Relaxed surfaces of AgBO2 (I-42d)

Miller indices refer to the conventional cell with roughly a = 4.6 Å, c = 7.0 Å. A slab's termination, or an adsorbate's site, needn't be the most stable one. Unless it was free, the lattice is the bulk crystal's, which may come from another functional.

A (001) slab (8 Ag, 8 B and 16 O atoms), relaxed in r2SCAN+rVV10:
32
Lattice="4.6885 0 0 -0.1038 4.6874 0 0 0 26.9224" pbc="T T F"
O 0.121 3.736 7.223
Ag 2.329 4.54 7.294
B 4.62 2.689 8.036
O 3.33 2.12 8.246
O 0.979 2.048 8.741
Ag 4.643 0.067 9.328
B 2.321 2.336 9.321
O 2.435 3.731 9.823
O 2.525 1.384 10.466
Ag -0.045 2.35 11.006
B 2.227 4.669 10.957
O 0.837 4.467 11.495
O 3.184 4.445 12.094
Ag 2.281 2.315 12.643
B 4.563 4.664 12.629
O 0.163 1.353 13.175
O 0.111 3.697 13.748
B 4.615 2.32 14.293
Ag 2.229 4.659 14.279
O 3.236 2.101 14.828
O 0.888 2.123 15.427
Ag 0.006 0.006 15.917
B 2.279 2.326 15.965
O 2.474 3.727 16.456
O 2.487 1.387 17.1
Ag 4.591 2.411 17.594
B 2.269 4.68 17.601
O 0.927 4.392 18.181
O 3.278 4.464 18.676
B 4.672 0.345 18.887
Ag 2.381 2.196 19.628
O 0.172 1.393 19.7

A (101) slab (6 Ag, 6 B and 12 O atoms), relaxed in r2SCAN+rVV10 with the first 8 atoms held:
24
Lattice="4.6364 0 0 -2.3182 4.0753 0 0 0 24.8863" pbc="T T F"
Ag 2.318 1.438 11.013
O 0.418 0.09 11.49
Ag 0 2.816 11.966
B 0 0.119 12.92
O 3.477 1.046 13.053
O 1.9 2.846 13.396
O 1.159 0.571 13.74
B 2.318 1.498 13.873
Ag 4.475 0.098 7.227
O 0.401 2.692 7.669
Ag 2.248 1.428 7.978
B 0.019 2.745 9.077
O -1.157 3.698 9.212
O -0.471 1.381 9.538
O 1.158 3.179 9.949
B -0.008 0.047 10.053
Ag 0.029 2.849 14.803
O 2.745 1.542 15.303
Ag 0.099 0.185 15.873
B 2.485 1.533 16.834
O 2.059 0.17 17.249
O 1.441 2.547 17.158
B 0.101 2.896 17.306
O -0.863 1.912 17.428

A (101) slab (12 Ag, 12 B and 24 O atoms), relaxed in r2SCAN+rVV10:
48
Lattice="4.6364 0 0 0 8.1507 0 0 0 25.8396" pbc="T T F"
O 3.763 0.298 6.478
Ag 2.37 1.799 7.078
Ag 4.279 5.721 7.298
O 1.95 5.628 7.447
B 4.543 0.18 7.471
O 1.088 3.414 7.53
B 1.893 4.395 8.035
O 0.691 0.128 8.465
Ag 4.452 2.562 9.139
O 2.717 4.169 9.162
Ag 2.508 6.998 9.236
B 2.269 4.215 10.544
O 1.116 5.12 10.646
O 3.576 1.089 10.726
B 4.572 0.121 10.953
O 1.852 2.814 11.004
O 4.186 6.941 10.955
O 1.249 0.471 11.228
O 3.427 4.661 11.388
B 2.313 1.534 11.461
B 4.629 5.525 11.452
Ag 4.613 2.879 12.3
Ag 2.29 6.911 12.428
O 2.706 1.528 12.92
O 0.384 5.603 12.92
Ag 2.29 4.295 13.411
Ag 4.613 0.177 13.54
B 2.313 1.522 14.379
B 4.629 5.68 14.388
O 3.427 6.545 14.452
O 1.249 2.584 14.612
O 1.852 0.241 14.835
B 4.572 2.934 14.887
O 4.186 4.265 14.885
O 3.576 1.967 15.114
O 1.116 6.086 15.194
B 2.269 6.991 15.295
Ag 2.508 4.208 16.603
Ag 4.452 0.494 16.701
O 2.717 7.037 16.678
O 0.691 2.927 17.375
B 1.893 6.811 17.804
O 1.088 7.792 18.309
B 4.543 2.875 18.368
O 1.95 5.578 18.392
Ag 4.279 5.485 18.541
Ag 2.37 1.256 18.762
O 3.763 2.757 19.361

A (001) slab (12 Ag, 12 B and 24 O atoms), relaxed in r2SCAN+rVV10 with the first 16 atoms held:
48
Lattice="4.6885 0 0 -0.1038 4.6874 0 0 0 33.4792" pbc="T T F"
O 0.129 3.727 13.757
Ag 2.344 0 14.281
B -0.052 2.344 14.281
O 3.258 2.132 14.805
O 0.914 2.132 15.396
Ag 0 0 15.92
B 2.292 2.344 15.92
O 2.473 3.727 16.444
O 2.525 1.383 17.035
B 2.344 0 17.559
Ag -0.052 2.344 17.559
O 0.862 4.476 18.083
O 3.206 4.476 18.674
B 0 0 19.198
Ag 2.292 2.344 19.198
O 0.181 1.383 19.722
O 0.143 3.754 7.216
Ag 2.35 4.565 7.293
B -0.048 2.707 8.028
O 3.349 2.138 8.238
O 0.999 2.066 8.736
Ag 4.666 0.084 9.322
B 2.341 2.353 9.315
O 2.458 3.746 9.82
O 2.546 1.398 10.458
Ag -0.029 2.373 10.993
B 2.248 4.686 10.954
O 0.858 4.482 11.494
O 3.205 4.464 12.092
Ag 2.298 2.338 12.629
B 4.583 4.687 12.625
O 0.18 1.381 13.156
O 0.128 3.725 20.323
B 4.635 2.343 20.854
Ag 2.246 4.681 20.85
O 3.257 2.12 21.387
O 0.91 2.138 21.986
Ag 0.023 0.029 22.486
B 2.3 2.342 22.525
O 2.494 3.742 23.021
O 2.51 1.402 23.659
B 2.393 0.009 24.164
Ag 4.614 2.428 24.157
O 0.947 4.41 24.743
O 3.297 4.482 25.241
B 0.004 0.363 25.451
Ag 2.402 2.221 26.186
O 0.195 1.41 26.263
